Relaxed structures: Cd on CdTe(110)

The contact is strained to fit the semiconductor's face, in one or more orientations, and the learned potential PET-MAD chose the terminations. DFT then relaxed each cell, with the semiconductor's middle held.

A periodic cell with two interfaces (Cd91Te33), relaxed in r2SCAN:
124
Lattice="0 6.5606 0 -13.9172 0 0 -0.5061 -1.2733 40.0657" pbc="T T T"
Cd -9.278 0 0
Cd -4.639 0 0
Cd 0 0 0
Te -11.598 1.64 0
Te -6.959 1.64 0
Te -2.32 1.64 0
Cd -11.598 3.28 2.32
Cd -6.959 3.28 2.32
Cd -2.32 3.28 2.32
Te -13.917 4.92 2.32
Te -9.278 4.92 2.32
Te -4.639 4.92 2.32
Cd -13.917 0 4.639
Cd -9.278 0 4.639
Cd -4.639 0 4.639
Te -11.598 1.64 4.639
Te -6.959 1.64 4.639
Te -2.319 1.64 4.639
Cd -2.319 3.289 6.948
Te -9.276 4.875 6.92
Cd -11.6 3.24 6.996
Cd -6.956 3.243 6.994
Te -13.908 4.9 6.955
Te -4.648 4.908 6.971
Cd -9.294 -0.086 9.251
Cd -13.91 -0.005 9.255
Cd -4.604 0.004 9.278
Te -11.586 1.587 9.313
Te -6.967 1.577 9.319
Te -2.302 1.644 9.265
Te -9.384 4.645 11.447
Te -13.851 4.89 11.619
Cd -2.161 3.104 11.707
Te -4.616 4.973 11.684
Cd -6.995 3.043 11.775
Cd -11.744 2.891 11.882
Cd -6.125 0.45 13.307
Cd -8.951 0.029 13.486
Cd -3.063 1.686 13.942
Cd -0.211 2.197 13.987
Cd -11.398 1.294 14.216
Cd -8.751 2.958 14.359
Cd -5.755 3.179 14.351
Cd -3.245 5.195 14.375
Cd -14.066 5.667 14.36
Cd -7.303 5.542 15.733
Cd -10.27 5.273 15.811
Cd -4.827 0.778 15.979
Cd -12.758 3.606 16.177
Cd -1.76 3.494 16.329
Cd -1.798 0.337 16.412
Cd -12.66 0.268 16.691
Cd -4.685 4.263 16.718
Cd -10.228 2.22 16.782
Cd -7.228 2.282 16.889
Cd -8.814 -0.4 18.284
Cd -3.394 1.909 18.308
Cd -5.863 -0.062 18.458
Cd -11.338 4.519 18.606
Cd -14.137 3.62 18.829
Cd -2.999 5.177 18.876
Cd -0.474 0.403 18.998
Cd -11.445 1.103 19.245
Cd -5.903 3.616 19.235
Cd -8.814 2.753 19.267
Cd -4.742 1.317 20.847
Cd -7.325 -0.124 20.906
Cd -1.98 2.29 20.853
Cd -9.837 4.932 21.099
Cd -12.542 4.004 21.321
Cd -1.5 5.274 21.337
Cd -13.112 0.912 21.612
Cd -9.826 1.425 21.724
Cd -7.275 3.268 21.708
Cd -4.444 4.681 21.696
Cd -3.08 0.831 23.166
Cd -0.592 3.049 23.26
Cd -6.087 0.985 23.367
Cd -11.455 -0.658 23.499
Cd -8.409 5.625 23.59
Cd -11.52 2.455 23.815
Cd -0.525 -0.389 23.898
Cd -8.539 2.543 24.227
Cd -5.932 4.051 24.252
Cd -3.003 4.406 24.356
Cd -4.489 1.761 25.704
Cd -1.546 1.944 25.672
Cd -13.109 4.02 25.662
Cd -10.154 4.55 25.739
Cd -7.157 0.159 25.988
Cd -12.781 0.434 26.118
Cd -9.943 1.011 26.244
Cd -4.681 5.407 26.585
Cd -1.812 -0.736 26.742
Cd -7.577 1.801 28.268
Cd -2.777 1.802 28.289
Cd -11.98 1.908 28.371
Te -0.473 3.733 28.439
Te -9.748 3.731 28.458
Te -5.166 3.442 28.606
Te -2.823 0.345 30.751
Te -12.095 0.423 30.808
Te -7.45 0.361 30.763
Cd -9.789 5.342 30.836
Cd -5.15 5.251 30.82
Cd -0.469 5.327 30.823
Cd -12.098 2.038 33.134
Cd -7.46 1.988 33.088
Cd -2.827 1.988 33.082
Te -9.77 3.648 33.11
Te -5.142 3.627 33.138
Te -0.514 3.647 33.106
Te -12.104 0.367 35.427
Te -7.465 0.367 35.427
Te -2.826 0.367 35.427
Cd -9.784 5.287 35.427
Cd -5.145 5.287 35.427
Cd -0.506 5.287 35.427
Cd -12.104 2.007 37.746
Cd -7.465 2.007 37.746
Cd -2.826 2.007 37.746
Te -9.784 3.647 37.746
Te -5.145 3.647 37.746
Te -0.506 3.647 37.746
